Relaxed point defects in CdGa4Sb4Se (Imm2)

Each is one defect in a periodic cell, named by the atoms that it adds and removes. Nearby atoms may have rearranged, and its site needn't be the most stable one. Unless it was free, the lattice is the bulk crystal's, which may come from another functional.

One Se vacancy (Cd5Ga20Sb20Se4, charge +2), relaxed in r2SCAN:
49
Lattice="-8.6599 0 6.1554 2.165 10.8141 3.0777 -4.33 0 -12.3108" pbc="T T T"
Ga -6.482 2.618 -9.011
Sb -4.318 6.437 -7.827
Sb -8.674 2.178 -7.708
Sb -4.288 2.162 -7.709
Cd -12.541 0.008 -6.259
Ga -4.314 4.333 -6.194
Ga -8.659 4.393 -6.25
Ga -4.32 8.169 -5.909
Sb -10.808 4.243 -4.708
Sb -2.143 4.249 -4.683
Sb -6.509 4.253 -4.715
Sb -6.529 8.605 -4.625
Sb -2.123 8.595 -4.615
Se -2.189 0.013 -4.368
Se -6.466 0.011 -4.316
Ga -10.786 6.381 -3.158
Ga -6.506 6.392 -3.157
Ga -2.149 2.143 -3.066
Ga -10.785 2.172 -3.067
Ga -6.504 2.192 -3.055
Ga -2.163 6.389 -3.128
Cd -6.392 10.792 -2.897
Cd -2.211 10.785 -2.905
Sb -4.317 2.289 -1.581
Sb -8.651 6.541 -1.62
Sb -4.341 6.582 -1.639
Sb 0.003 6.59 -1.615
Sb -8.65 2.194 -1.535
Se -8.582 10.808 -1.261
Cd -4.796 0.041 -0.103
Ga -8.666 4.381 -0.091
Ga -4.373 4.447 -0.09
Ga 0.04 4.44 -0.08
Ga -8.635 8.621 0.005
Ga -4.342 8.639 0.026
Ga -0.008 8.692 0.004
Sb -6.51 4.281 1.442
Sb -2.17 4.352 1.386
Sb -6.495 8.614 1.534
Sb -2.159 8.598 1.515
Ga -6.517 6.428 2.984
Ga -2.196 6.447 3.017
Ga -6.488 2.21 3.072
Cd -6.524 10.8 3.242
Sb -4.358 6.536 4.517
Sb -8.649 2.272 4.591
Se -4.39 10.808 4.935
Ga -4.36 8.595 6.169
Sb -6.52 8.558 7.683

One Se vacancy (Cd5Ga20Sb20Se4, charge -2), relaxed in r2SCAN:
49
Lattice="-8.6599 0 6.1554 2.165 10.8141 3.0777 -4.33 0 -12.3108" pbc="T T T"
Cd -4.882 0.296 -11.602
Ga -6.126 1.876 -9.693
Sb -8.378 2.109 -7.943
Sb -4.351 6.507 -7.786
Sb -4.296 2.229 -7.735
Ga -4.682 8.95 -6.679
Ga -8.563 4.264 -6.316
Ga -4.312 4.368 -6.224
Cd -8.66 0.008 -6.096
Sb -2.444 8.708 -4.893
Sb -10.789 4.259 -4.796
Sb -2.159 4.271 -4.666
Sb -6.483 8.558 -4.673
Sb -6.442 4.18 -4.638
Se -2.19 0.011 -4.376
Se -10.852 0.051 -4.437
Ga -2.244 6.551 -3.274
Ga -10.856 6.444 -3.208
Ga -6.514 6.385 -3.15
Ga -10.776 2.179 -3.065
Ga -2.119 2.143 -2.999
Cd -2.162 10.772 -3.024
Ga -6.352 2.057 -2.948
Sb -0.052 6.65 -1.687
Sb -4.336 6.528 -1.621
Sb -8.689 6.579 -1.62
Sb -8.607 2.21 -1.542
Sb -4.199 1.986 -1.344
Se -4.319 10.789 -1.302
Ga -0.034 4.443 -0.159
Ga -4.272 4.32 -0.088
Ga -8.642 4.404 -0.068
Ga -4.364 8.646 0.026
Ga -8.754 8.726 0.01
Ga -0.029 8.68 0.074
Sb -6.467 4.232 1.472
Sb -2.133 4.303 1.473
Sb -6.554 8.612 1.516
Sb -2.213 8.684 1.57
Ga -6.497 6.417 3.005
Ga -2.197 6.456 3.007
Ga -6.399 2.096 3.13
Cd -6.48 10.804 3.245
Cd -1.66 10.516 3.75
Sb -4.359 6.568 4.611
Sb -8.601 2.147 4.663
Se -4.3 10.771 4.878
Ga -4.448 8.709 6.335
Sb -6.619 8.826 7.91

One Se vacancy (Cd5Ga20Sb20Se4, charge -1, atomic moments summing to 0.5 μB), relaxed in r2SCAN:
49
Lattice="-8.6599 0 6.1554 2.165 10.8141 3.0777 -4.33 0 -12.3108" pbc="T T T"
Cd -4.97 0.218 -11.63
Ga -6.307 1.965 -9.62
Sb -8.456 2.141 -7.878
Sb -4.343 2.202 -7.786
Sb -4.332 6.49 -7.799
Ga -4.507 8.868 -6.57
Ga -8.58 4.312 -6.292
Ga -4.327 4.339 -6.231
Cd -8.678 0 -6.068
Sb -10.798 4.261 -4.786
Sb -2.367 8.672 -4.833
Sb -2.159 4.253 -4.685
Sb -6.447 8.594 -4.696
Sb -6.452 4.196 -4.642
Se -10.923 0.041 -4.456
Se -2.177 0.002 -4.395
Ga -6.491 6.411 -3.163
Ga -10.841 6.453 -3.224
Ga -2.228 6.495 -3.244
Ga -10.8 2.164 -3.086
Ga -6.386 2.064 -2.967
Ga -2.138 2.127 -3.02
Cd -2.167 10.788 -3.015
Sb -0.038 6.634 -1.675
Sb -8.634 2.198 -1.557
Sb -4.331 6.547 -1.609
Sb -8.677 6.583 -1.643
Sb -4.226 2.007 -1.387
Se -4.324 10.79 -1.302
Ga -0.024 4.432 -0.157
Ga -4.312 4.32 -0.1
Ga -8.646 4.397 -0.092
Ga -8.725 8.716 -0.005
Ga -4.332 8.665 0.058
Ga -0.002 8.682 0.062
Sb -2.157 4.324 1.436
Sb -6.494 4.223 1.475
Sb -6.538 8.621 1.517
Sb -2.162 8.69 1.606
Ga -6.501 6.42 2.99
Ga -2.192 6.454 3.025
Ga -6.442 2.09 3.15
Cd -6.439 10.808 3.249
Cd -1.562 10.587 3.749
Sb -4.364 6.576 4.599
Sb -8.652 2.127 4.683
Se -4.227 10.788 4.867
Ga -4.403 8.719 6.299
Sb -6.578 8.82 7.869

One Sb vacancy (Cd5Ga20Sb19Se5, charge +3), relaxed in r2SCAN:
49
Lattice="-8.6599 0 6.1554 2.165 10.8141 3.0777 -4.33 0 -12.3108" pbc="T T T"
Cd -4.326 0.012 -12.215
Se -6.491 0.004 -10.554
Sb -4.339 6.596 -7.794
Sb -8.731 2.194 -7.633
Ga -8.661 4.46 -6.283
Ga -4.388 8.693 -6.114
Ga -4.321 4.777 -5.912
Sb -6.548 4.211 -4.688
Sb -10.854 4.312 -4.732
Sb -2.097 4.251 -4.673
Sb -2.157 8.628 -4.713
Sb -6.537 8.593 -4.634
Se -6.524 0.007 -4.323
Se -2.132 0.018 -4.323
Ga -10.319 2.143 -3.387
Ga -6.484 6.415 -3.166
Ga -2.162 6.463 -3.156
Ga -10.805 6.43 -3.132
Ga -6.437 2.149 -3.01
Ga -2.183 2.166 -3.027
Cd -6.48 10.738 -2.92
Cd -2.157 10.356 -2.615
Sb -8.64 6.581 -1.634
Sb -4.332 6.583 -1.637
Sb 0.005 6.579 -1.624
Sb -8.599 2.185 -1.466
Sb -4.302 2.215 -1.507
Se -8.682 10.808 -1.299
Ga -0.008 4.379 -0.151
Ga -8.627 4.442 -0.105
Ga -4.341 4.431 -0.102
Ga -4.345 8.634 0.044
Ga 0.012 8.643 0.048
Ga -8.598 8.657 0.023
Sb -6.485 4.243 1.446
Sb -2.146 4.333 1.425
Sb -6.487 8.584 1.55
Sb -2.163 8.597 1.517
Ga -2.659 2.148 2.768
Ga -6.52 6.383 2.985
Ga -2.199 6.44 3.023
Ga -6.515 2.142 3.064
Cd -2.207 10.776 3.204
Cd -6.485 10.739 3.26
Sb -4.362 6.601 4.513
Sb -8.66 2.2 4.574
Se -4.326 10.809 4.875
Ga -4.363 8.668 6.175
Sb -6.5 8.596 7.699

One Sb vacancy (Cd5Ga20Sb19Se5, charge -3), relaxed in r2SCAN:
49
Lattice="-8.6599 0 6.1554 2.165 10.8141 3.0777 -4.33 0 -12.3108" pbc="T T T"
Cd -4.409 0.065 -12.025
Se -6.503 0.099 -10.394
Ga -6.484 2.245 -9.242
Ga -4.327 6.209 -7.88
Sb -4.337 2.264 -7.659
Sb -8.624 2.226 -7.642
Ga -8.654 4.439 -6.198
Ga -4.324 4.51 -6.161
Sb -6.217 8.525 -4.884
Sb -2.463 8.527 -4.889
Sb -6.498 4.297 -4.622
Sb -2.154 4.291 -4.625
Sb -10.814 4.369 -4.631
Se -6.505 0.03 -4.378
Se -2.22 0.028 -4.356
Se -10.782 0.04 -4.342
Ga -6.522 6.559 -3.165
Ga -2.146 6.56 -3.17
Cd -6.512 10.62 -3.06
Cd -2.218 10.66 -3.109
Ga -10.839 2.213 -3.039
Ga -6.517 2.173 -3.044
Ga -2.144 2.183 -3.021
Ga -10.917 6.526 -2.986
Sb -8.644 6.641 -1.581
Sb -4.331 6.626 -1.606
Sb -0.012 6.632 -1.573
Sb -8.672 2.238 -1.5
Sb -4.341 2.259 -1.531
Ga -8.669 4.457 -0.054
Ga -4.324 4.464 -0.07
Ga -0.009 4.458 -0.027
Ga -4.314 8.713 0.059
Ga -0.001 8.717 0.102
Cd -8.653 0.027 0.225
Cd -4.231 0.103 0.247
Ga -8.749 8.696 0.151
Sb -6.496 4.306 1.495
Sb -2.187 4.398 1.516
Sb -6.497 8.659 1.569
Sb -2.17 8.686 1.617
Se -6.483 0.051 1.857
Ga -6.488 6.476 3.06
Ga -6.46 2.207 3.159
Ga -2.073 6.517 3.162
Sb -4.332 6.629 4.596
Sb -8.64 2.245 4.674
Ga -4.27 8.687 6.335
Sb -6.491 8.684 7.771

One Sb vacancy (Cd5Ga20Sb19Se5, charge +1), relaxed in r2SCAN:
49
Lattice="-8.6599 0 6.1554 2.165 10.8141 3.0777 -4.33 0 -12.3108" pbc="T T T"
Sb -4.279 6.47 -7.766
Sb -8.755 2.153 -7.622
Se -4.345 10.757 -7.483
Ga -4.009 4.028 -6.629
Ga -8.611 4.39 -6.206
Ga -4.395 8.601 -6.085
Cd -12.857 0.043 -5.923
Sb -6.284 4.147 -4.943
Sb -2.112 4.244 -4.73
Sb -2.131 8.603 -4.731
Sb -10.817 4.281 -4.63
Sb -6.545 8.624 -4.579
Se -2.132 0.044 -4.366
Se -10.9 0.214 -4.105
Ga -6.431 6.329 -3.28
Ga -2.168 6.427 -3.192
Ga -10.8 6.501 -3.194
Ga -6.517 2.228 -3.126
Ga -2.175 2.198 -3.04
Cd -6.645 10.775 -2.766
Cd -2.163 10.424 -2.693
Ga -11.16 2.622 -2.51
Sb -8.596 6.56 -1.678
Sb -4.326 6.558 -1.656
Sb -4.361 2.205 -1.571
Sb -8.677 2.302 -1.562
Sb 0.008 6.574 -1.634
Se -4.363 10.806 -1.265
Ga -4.307 4.394 -0.111
Ga 0.08 4.406 -0.096
Ga -8.594 8.724 -0.071
Ga -8.57 4.443 -0.046
Ga -4.349 8.615 0.041
Ga 0.025 8.666 0.022
Cd -8.634 0.061 0.089
Sb -2.121 4.3 1.432
Sb -6.432 4.279 1.478
Sb -6.502 8.62 1.54
Sb -2.155 8.558 1.513
Se -6.498 0.009 1.772
Ga -2.661 2.095 2.779
Ga -6.479 6.429 3.007
Ga -6.539 2.151 3.077
Ga -2.149 6.408 3.063
Cd -2.215 10.778 3.159
Sb -8.675 2.206 4.623
Sb -4.336 6.565 4.564
Ga -4.348 8.68 6.174
Sb -6.486 8.702 7.698

One Sb vacancy (Cd5Ga20Sb19Se5, charge -1), relaxed in r2SCAN:
49
Lattice="-8.6599 0 6.1554 2.165 10.8141 3.0777 -4.33 0 -12.3108" pbc="T T T"
Ga -5.856 2.042 -9.11
Ga -3.196 2.809 -8.498
Sb -8.422 2.15 -7.769
Sb -4.311 6.539 -7.792
Se -4.323 10.768 -7.504
Ga -4.06 4.231 -6.436
Ga -8.672 4.256 -6.195
Ga -4.377 8.675 -6.173
Cd -12.89 0.004 -5.952
Cd -8.826 0.043 -5.971
Sb -6.355 4.167 -4.862
Sb -2.132 8.64 -4.763
Sb -2.087 4.303 -4.658
Sb -10.948 4.213 -4.598
Sb -6.516 8.625 -4.63
Se -2.153 0.059 -4.371
Se -10.858 0.068 -4.229
Ga -6.463 6.365 -3.258
Ga -10.823 6.465 -3.22
Ga -2.167 6.501 -3.167
Ga -6.639 2.201 -3.062
Ga -2.156 2.205 -3.006
Cd -2.182 10.501 -2.748
Sb -9.002 2.284 -1.696
Sb -8.631 6.503 -1.674
Sb 0.011 6.603 -1.655
Sb -4.4 2.207 -1.572
Sb -4.331 6.551 -1.643
Se -4.378 10.81 -1.292
Ga -8.609 4.334 -0.095
Ga -4.272 4.378 -0.074
Ga -0.018 4.457 -0.093
Ga -8.583 8.673 -0.122
Cd -8.658 0.124 0.028
Ga -4.34 8.628 0.029
Ga 0.012 8.66 0.025
Sb -6.456 4.23 1.446
Sb -2.129 4.184 1.483
Sb -6.502 8.613 1.525
Sb -2.164 8.576 1.536
Se -6.522 0.006 1.744
Ga -6.48 6.403 2.968
Ga -2.174 6.354 2.999
Ga -6.371 2.136 3.129
Cd -2.165 10.812 3.207
Sb -8.597 2.225 4.628
Sb -4.352 6.487 4.563
Ga -4.331 8.643 6.12
Sb -6.469 8.675 7.658

One Sb vacancy (Cd5Ga20Sb19Se5, charge -2, atomic moments summing to 0.6 μB), relaxed in r2SCAN:
49
Lattice="-8.6599 0 6.1554 2.165 10.8141 3.0777 -4.33 0 -12.3108" pbc="T T T"
Cd -4.417 0.08 -12.03
Se -6.509 0.101 -10.4
Ga -6.497 2.241 -9.245
Ga -4.344 6.201 -7.914
Sb -4.332 2.253 -7.687
Sb -8.633 2.228 -7.645
Ga -8.656 4.442 -6.206
Ga -4.3 4.446 -6.163
Sb -6.207 8.538 -4.851
Sb -2.466 8.542 -4.895
Sb -6.493 4.31 -4.646
Sb -2.144 4.327 -4.628
Sb -10.83 4.353 -4.643
Se -10.786 0.038 -4.363
Se -6.487 0.033 -4.378
Se -2.213 0.042 -4.356
Ga -6.499 6.549 -3.163
Ga -2.156 6.586 -3.155
Ga -10.827 2.195 -3.057
Ga -6.506 2.167 -3.051
Cd -2.189 10.648 -3.083
Ga -2.155 2.185 -3.021
Ga -10.866 6.48 -2.976
Cd -6.491 10.643 -3.043
Sb -8.624 6.639 -1.572
Sb -4.328 6.623 -1.591
Sb -0.016 6.64 -1.574
Sb -8.665 2.238 -1.52
Sb -4.343 2.259 -1.538
Ga -8.654 4.444 -0.056
Ga -4.333 4.453 -0.064
Ga -0.029 4.464 -0.031
Ga -8.75 8.718 0.138
Ga -4.32 8.714 0.07
Ga 0.003 8.715 0.113
Cd -8.645 0.029 0.223
Cd -4.249 0.101 0.262
Sb -6.495 4.308 1.499
Sb -2.198 4.396 1.516
Sb -6.508 8.668 1.564
Sb -2.172 8.694 1.627
Se -6.495 0.05 1.868
Ga -6.502 6.485 3.051
Ga -6.467 2.21 3.156
Ga -2.106 6.506 3.163
Sb -4.354 6.639 4.597
Sb -8.65 2.26 4.661
Ga -4.258 8.682 6.356
Sb -6.507 8.672 7.811

One Cd vacancy (Cd4Ga20Sb20Se5, charge -2), relaxed in r2SCAN:
49
Lattice="-8.6599 0 6.1554 2.165 10.8141 3.0777 -4.33 0 -12.3108" pbc="T T T"
Ga -6.509 2.074 -9.251
Sb -4.32 6.588 -7.774
Sb -8.669 2.191 -7.72
Sb -4.328 2.209 -7.729
Se -4.21 10.812 -7.509
Ga -4.32 4.4 -6.254
Ga -8.673 4.377 -6.245
Ga -4.356 8.734 -6.165
Cd -4.314 0 -6.017
Sb -2.159 4.245 -4.686
Sb -10.84 4.271 -4.699
Sb -6.492 4.256 -4.702
Sb -2.166 8.615 -4.65
Sb -6.512 8.625 -4.638
Se -10.938 0.016 -4.441
Se -6.498 0.001 -4.366
Ga -6.509 6.434 -3.166
Ga -2.154 6.431 -3.158
Ga -10.844 6.526 -3.246
Ga -10.816 2.103 -3.104
Ga -6.468 2.16 -3.043
Ga -2.05 2.15 -3.006
Cd -6.571 10.808 -2.886
Sb -8.661 2.216 -1.559
Sb -4.288 2.192 -1.552
Sb 0.01 6.53 -1.597
Sb -8.686 6.596 -1.637
Sb -4.334 6.553 -1.62
Se 0.003 10.799 -1.28
Ga 0.008 4.266 -0.16
Ga -8.667 4.423 -0.101
Ga -4.323 4.377 -0.07
Ga -8.653 8.746 -0.027
Ga -4.316 8.651 0.032
Ga 0.1 8.63 0.08
Cd -8.642 0.003 0.16
Sb -6.507 4.237 1.462
Sb -2.147 4.233 1.461
Sb -6.501 8.613 1.522
Sb -2.14 8.611 1.529
Se -6.473 0.001 1.789
Ga -6.502 6.409 2.994
Ga -2.172 6.414 3.007
Ga -6.578 2.148 3.149
Cd -2.083 10.8 3.279
Sb -4.345 6.574 4.559
Sb -8.644 1.919 4.771
Ga -4.438 8.666 6.246
Sb -6.508 8.894 7.872

One Cd vacancy (Cd4Ga20Sb20Se5, charge -1, atomic moments summing to 0.5 μB), relaxed in r2SCAN:
49
Lattice="-8.6599 0 6.1554 2.165 10.8141 3.0777 -4.33 0 -12.3108" pbc="T T T"
Ga -6.513 2.063 -9.234
Sb -4.332 6.596 -7.753
Sb -8.667 2.186 -7.701
Sb -4.331 2.212 -7.725
Se -4.191 10.809 -7.508
Ga -8.667 4.391 -6.251
Ga -4.315 4.387 -6.241
Ga -4.35 8.74 -6.147
Cd -8.741 0.002 -5.933
Sb -2.147 4.245 -4.68
Sb -10.815 4.323 -4.674
Sb -6.495 4.259 -4.706
Sb -6.503 8.649 -4.622
Sb -2.161 8.605 -4.64
Se -10.955 0.049 -4.444
Se -6.503 0 -4.361
Ga -6.509 6.437 -3.178
Ga -10.838 6.585 -3.168
Ga -10.818 2.125 -3.087
Ga -6.475 2.158 -3.051
Ga -2.157 6.419 -3.14
Ga -2.105 2.095 -3.048
Cd -2.18 10.812 -2.952
Sb -8.658 2.218 -1.561
Sb -4.301 2.177 -1.557
Sb 0.016 6.449 -1.589
Sb -8.663 6.621 -1.622
Sb -4.345 6.55 -1.62
Se -0.016 10.768 -1.318
Ga 0.002 4.216 -0.06
Ga -8.667 4.416 -0.103
Ga -4.332 4.366 -0.082
Ga -4.321 8.647 0.031
Ga -8.656 8.771 -0.019
Ga 0.081 8.608 0.057
Cd -8.643 0.006 0.152
Sb -6.514 4.24 1.464
Sb -2.185 4.216 1.483
Sb -6.504 8.621 1.522
Sb -2.14 8.607 1.519
Se -6.448 0.006 1.747
Ga -6.505 6.415 2.988
Ga -2.168 6.424 3.005
Ga -6.535 2.119 3.129
Cd -2.048 10.792 3.268
Sb -4.352 6.583 4.556
Sb -8.655 1.887 4.691
Ga -4.384 8.705 6.216
Sb -6.493 8.954 7.797

One Ga vacancy (Cd5Ga19Sb20Se5, charge -3), loosely relaxed in r2SCAN:
49
Lattice="-8.6599 0 6.1554 2.165 10.8141 3.0777 -4.33 0 -12.3108" pbc="T T T"
Se -6.49 0.046 -10.448
Ga -6.484 2.165 -9.275
Cd -2.253 10.809 -9.026
Sb -8.631 2.177 -7.69
Sb -4.341 2.191 -7.693
Sb -4.324 6.76 -7.601
Ga -4.338 4.447 -6.313
Ga -8.657 4.383 -6.245
Sb -6.23 8.544 -4.813
Sb -2.456 8.542 -4.84
Sb -10.829 4.251 -4.698
Sb -6.488 4.273 -4.695
Sb -2.188 4.267 -4.699
Ga -6.53 6.505 -3.19
Ga -2.161 6.51 -3.207
Ga -10.844 2.139 -3.065
Ga -6.487 2.154 -3.089
Ga -2.159 2.166 -3.074
Ga -10.933 6.374 -3.071
Cd -6.524 10.621 -3.011
Cd -2.154 10.632 -3.048
Sb -8.654 2.204 -1.555
Sb -8.669 6.582 -1.622
Sb -4.337 6.568 -1.632
Sb -0.011 6.569 -1.624
Sb -4.332 2.209 -1.55
Se -8.661 10.8 -1.287
Se -4.32 10.805 -1.308
Se -0.012 10.804 -1.303
Ga -8.673 4.412 -0.09
Ga -4.324 4.415 -0.084
Ga -0.007 4.389 -0.09
Ga -4.323 8.654 0.029
Ga -8.781 8.638 0.113
Ga 0.011 8.653 0.055
Cd -4.227 0.021 0.204
Sb -6.5 4.261 1.463
Sb -2.167 4.299 1.465
Sb -6.516 8.606 1.521
Sb -2.163 8.612 1.567
Ga -6.477 6.43 3.023
Ga -6.463 2.154 3.109
Ga -2.057 6.41 3.082
Cd -6.464 10.798 3.241
Sb -8.651 2.188 4.6
Sb -4.31 6.576 4.556
Se -4.31 10.798 4.898
Ga -4.247 8.629 6.319
Sb -6.491 8.586 7.732

One Ga vacancy (Cd5Ga19Sb20Se5, charge -2, atomic moments summing to 0.5 μB), relaxed in r2SCAN:
49
Lattice="-8.6599 0 6.1554 2.165 10.8141 3.0777 -4.33 0 -12.3108" pbc="T T T"
Cd -4.428 0.016 -12.076
Se -6.509 0.04 -10.424
Ga -6.49 2.178 -9.273
Sb -8.646 2.189 -7.692
Sb -4.334 2.177 -7.711
Sb -4.377 6.691 -7.563
Ga -4.324 4.397 -6.257
Ga -8.674 4.389 -6.207
Sb -6.247 8.507 -4.873
Sb -2.441 8.539 -4.874
Sb -6.494 4.236 -4.684
Sb -10.859 4.287 -4.664
Sb -2.159 4.266 -4.69
Ga -6.51 6.485 -3.21
Ga -2.157 6.524 -3.213
Ga -10.827 2.14 -3.076
Ga -6.488 2.128 -3.069
Ga -2.155 2.16 -3.071
Ga -10.898 6.454 -3.056
Cd -2.15 10.634 -3.057
Cd -6.463 10.661 -3.038
Sb -8.657 2.189 -1.551
Sb -4.322 2.214 -1.551
Sb -8.654 6.6 -1.608
Sb -4.333 6.568 -1.638
Sb -0.014 6.577 -1.628
Se -8.625 10.796 -1.322
Se -4.307 10.787 -1.315
Se -0.021 10.8 -1.299
Ga -8.66 4.404 -0.103
Ga -4.326 4.417 -0.085
Ga -0.015 4.404 -0.094
Ga -4.319 8.644 0.031
Ga 0.007 8.653 0.049
Ga -8.747 8.67 0.12
Cd -4.225 0.036 0.203
Sb -6.5 4.249 1.459
Sb -2.166 4.309 1.47
Sb -6.5 8.61 1.533
Sb -2.16 8.623 1.573
Ga -6.498 6.419 3.005
Ga -6.481 2.141 3.108
Ga -2.103 6.427 3.079
Cd -6.474 10.794 3.255
Sb -4.34 6.551 4.548
Sb -8.656 2.192 4.616
Se -4.315 10.796 4.892
Ga -4.272 8.616 6.266
Sb -6.492 8.628 7.733

One interstitial Se atom (Cd5Ga20Sb20Se6, charge -2), relaxed in r2SCAN:
51
Lattice="-8.6599 0 6.1554 2.165 10.8141 3.0777 -4.33 0 -12.3108" pbc="T T T"
Se -6.657 0.035 -10.475
Ga -6.518 2.144 -9.118
Sb -4.266 2.328 -7.76
Sb -4.35 6.654 -7.783
Sb -8.689 2.212 -7.63
Ga -4.371 4.476 -6.276
Cd -3.954 0.109 -6.131
Ga -8.56 4.345 -6.096
Ga -4.245 8.708 -6.096
Sb -2.174 4.327 -4.809
Sb -10.802 4.417 -4.689
Sb -1.952 8.674 -4.706
Se -6.023 0.139 -4.552
Se -11.446 0.363 -4.593
Sb -6.412 4.227 -4.611
Sb -6.463 8.604 -4.626
Se -1.972 0.054 -4.334
Ga -10.878 2.25 -3.233
Ga -6.464 6.413 -3.157
Ga -2.139 6.489 -3.217
Ga -6.363 2.047 -3.104
Ga -2.217 2.277 -3.149
Ga -10.8 6.532 -3.099
Cd -6.938 10.81 -2.98
Sb -8.659 1.958 -1.708
Sb -8.599 6.419 -1.6
Sb -4.3 6.585 -1.634
Sb -4.278 2.241 -1.508
Sb -0.07 6.538 -1.525
Se -6.683 9.916 -0.56
Ga -8.655 4.158 -0.215
Cd -0.431 0.249 -0.09
Ga -4.306 4.445 -0.064
Ga -4.538 8.764 -0.102
Ga -0.057 4.421 0.028
Ga -0.003 8.7 0.039
Ga -8.261 8.262 0.266
Sb -6.515 4.128 1.427
Sb -2.273 8.651 1.418
Sb -2.206 4.249 1.561
Sb -6.252 8.028 1.946
Ga -2.199 6.504 2.973
Ga -6.466 2.106 3.093
Cd -6.416 10.541 3.116
Cd -2.233 10.782 3.197
Ga -6.505 5.941 3.376
Sb -8.713 2.42 4.464
Sb -4.26 6.438 4.667
Se -4.33 10.753 4.907
Ga -4.32 8.605 6.203
Sb -6.499 8.701 7.711

One interstitial Se atom (Cd5Ga20Sb20Se6, charge -1, atomic moments summing to 0.6 μB), relaxed in r2SCAN:
51
Lattice="-8.6599 0 6.1554 2.165 10.8141 3.0777 -4.33 0 -12.3108" pbc="T T T"
Se -6.622 0.012 -10.439
Ga -6.501 2.215 -9.195
Sb -4.288 2.261 -7.766
Sb -4.34 6.599 -7.805
Sb -8.626 2.229 -7.681
Ga -4.342 4.422 -6.283
Cd -4.043 0.047 -6.115
Ga -8.593 4.347 -6.121
Ga -4.318 8.626 -6.121
Se -11.024 0.801 -5.002
Sb -2.176 4.297 -4.761
Sb -6.425 4.207 -4.651
Sb -10.815 4.475 -4.694
Sb -2.084 8.626 -4.685
Sb -6.478 8.555 -4.618
Se -6.123 0.075 -4.442
Se -2.059 0.032 -4.317
Ga -10.858 2.346 -3.181
Ga -2.171 6.456 -3.175
Ga -2.196 2.244 -3.097
Ga -6.48 6.368 -3.15
Ga -10.807 6.555 -3.121
Ga -6.416 2.102 -3.048
Cd -6.163 10.797 -3.026
Sb -8.684 1.999 -1.65
Sb -8.63 6.358 -1.611
Sb -4.343 6.577 -1.609
Sb -0.029 6.558 -1.584
Sb -4.293 2.224 -1.502
Se -7.055 9.95 -0.615
Ga -8.65 4.165 -0.141
Ga -4.325 4.418 -0.052
Ga -4.637 8.744 -0.061
Ga -0.014 4.426 -0.047
Cd -0.324 0.109 0.115
Ga -0.033 8.672 0.057
Ga -8.463 8.198 0.235
Sb -2.301 8.618 1.426
Sb -6.502 4.107 1.475
Sb -2.17 4.287 1.486
Sb -6.402 8.19 1.887
Ga -2.191 6.487 2.976
Ga -6.475 2.059 3.145
Cd -6.464 10.635 3.201
Cd -2.181 10.753 3.188
Ga -6.442 6.026 3.288
Sb -8.707 2.296 4.558
Sb -4.25 6.476 4.668
Se -4.312 10.756 4.888
Ga -4.342 8.644 6.218
Sb -6.515 8.716 7.716

One interstitial Sb atom (Cd5Ga20Sb21Se5, charge +1), loosely relaxed in r2SCAN:
51
Lattice="-8.6599 0 6.1554 2.165 10.8141 3.0777 -4.33 0 -12.3108" pbc="T T T"
Ga -6.617 2.123 -9.41
Sb -4.347 2.334 -8.084
Sb -4.339 6.477 -7.879
Sb -8.653 2.196 -7.776
Se -4.348 10.799 -7.609
Ga -8.615 4.427 -6.376
Ga -4.307 4.32 -6.3
Ga -4.461 8.643 -6.346
Cd -12.941 0.022 -6.106
Sb -2.198 8.479 -5.007
Sb -6.486 4.185 -4.812
Sb -10.747 4.348 -4.832
Sb -2.168 4.305 -4.725
Sb -6.507 8.593 -4.724
Sb -1.123 10.811 -3.937
Se -1.583 0.051 -3.807
Ga -10.749 2.232 -3.287
Ga -6.452 6.363 -3.324
Ga -2.195 6.511 -3.198
Ga -10.745 6.355 -3.142
Ga -6.58 2.239 -3.014
Cd -6.455 10.788 -3.043
Ga -2.091 2.344 -2.935
Sb -8.543 6.459 -1.722
Sb -4.372 6.6 -1.698
Sb -0.023 6.624 -1.667
Sb -4.357 2.233 -1.593
Sb -8.736 2.258 -1.56
Se -8.617 10.81 -1.388
Cd -2.079 10.776 -1.443
Se -4.639 10.798 -1.049
Ga -4.367 4.44 -0.167
Ga -8.575 8.576 -0.184
Ga -8.647 4.412 -0.07
Ga 0.021 4.51 -0.085
Cd -8.733 0.001 0.088
Ga -4.437 8.557 0.087
Ga 0.065 8.561 0.128
Sb -2.201 4.272 1.347
Sb -6.483 4.223 1.428
Sb -2.19 8.586 1.486
Sb -6.579 8.549 1.551
Ga -2.192 6.374 2.927
Ga -6.492 2.125 3.049
Ga -6.531 6.36 2.977
Cd -2.226 10.81 3.148
Sb -4.334 6.59 4.451
Sb -8.575 2.332 4.663
Se -4.339 10.806 4.813
Ga -4.359 8.659 6.117
Sb -6.43 8.532 7.742

One interstitial Sb atom (Cd5Ga20Sb21Se5, charge +3), relaxed in r2SCAN:
51
Lattice="-8.6599 0 6.1554 2.165 10.8141 3.0777 -4.33 0 -12.3108" pbc="T T T"
Ga -6.486 2.153 -9.23
Cd -2.247 10.803 -9.107
Sb -4.352 6.568 -7.793
Sb -8.632 2.23 -7.725
Sb -4.332 2.189 -7.724
Se -4.327 10.804 -7.413
Ga -4.395 4.399 -6.31
Ga -8.644 4.369 -6.22
Ga -4.37 8.637 -6.16
Cd -8.583 0.035 -6.036
Cd -4.278 0.024 -5.985
Sb -6.483 4.221 -4.696
Sb -2.245 4.214 -4.725
Sb -10.812 4.289 -4.709
Sb -2.172 8.653 -4.663
Sb -6.47 8.622 -4.591
Se -10.837 0.132 -4.507
Se -2.173 0.045 -4.323
Ga -10.893 6.424 -3.174
Ga -6.517 6.394 -3.204
Ga -6.436 2.112 -3.092
Ga -10.87 2.199 -3.105
Ga -2.17 2.174 -2.996
Ga -2.361 6.413 -3.038
Sb -8.669 2.003 -1.684
Sb -8.686 6.588 -1.665
Sb -4.341 2.186 -1.521
Sb -4.472 6.578 -1.537
Sb -0.012 6.598 -1.544
Se -4.29 10.79 -1.31
Ga -8.674 4.151 -0.263
Ga -4.293 4.38 -0.1
Ga 0.006 4.358 -0.078
Ga -8.663 8.889 -0.135
Ga -4.291 8.693 0.032
Ga -0.004 8.747 0.076
Cd -8.672 0 0.271
Sb -2.161 4.246 1.446
Sb -6.456 4.191 1.461
Sb -8.63 6.393 1.515
Sb -6.487 8.673 1.527
Sb -2.168 8.62 1.558
Se -6.477 0.012 1.806
Ga -2.142 6.403 2.951
Ga -6.505 2.112 3.168
Ga -6.296 6.417 3.162
Cd -2.139 10.806 3.267
Sb -8.671 2.205 4.616
Sb -4.168 6.58 4.645
Ga -4.297 8.708 6.216
Sb -6.474 8.614 7.683
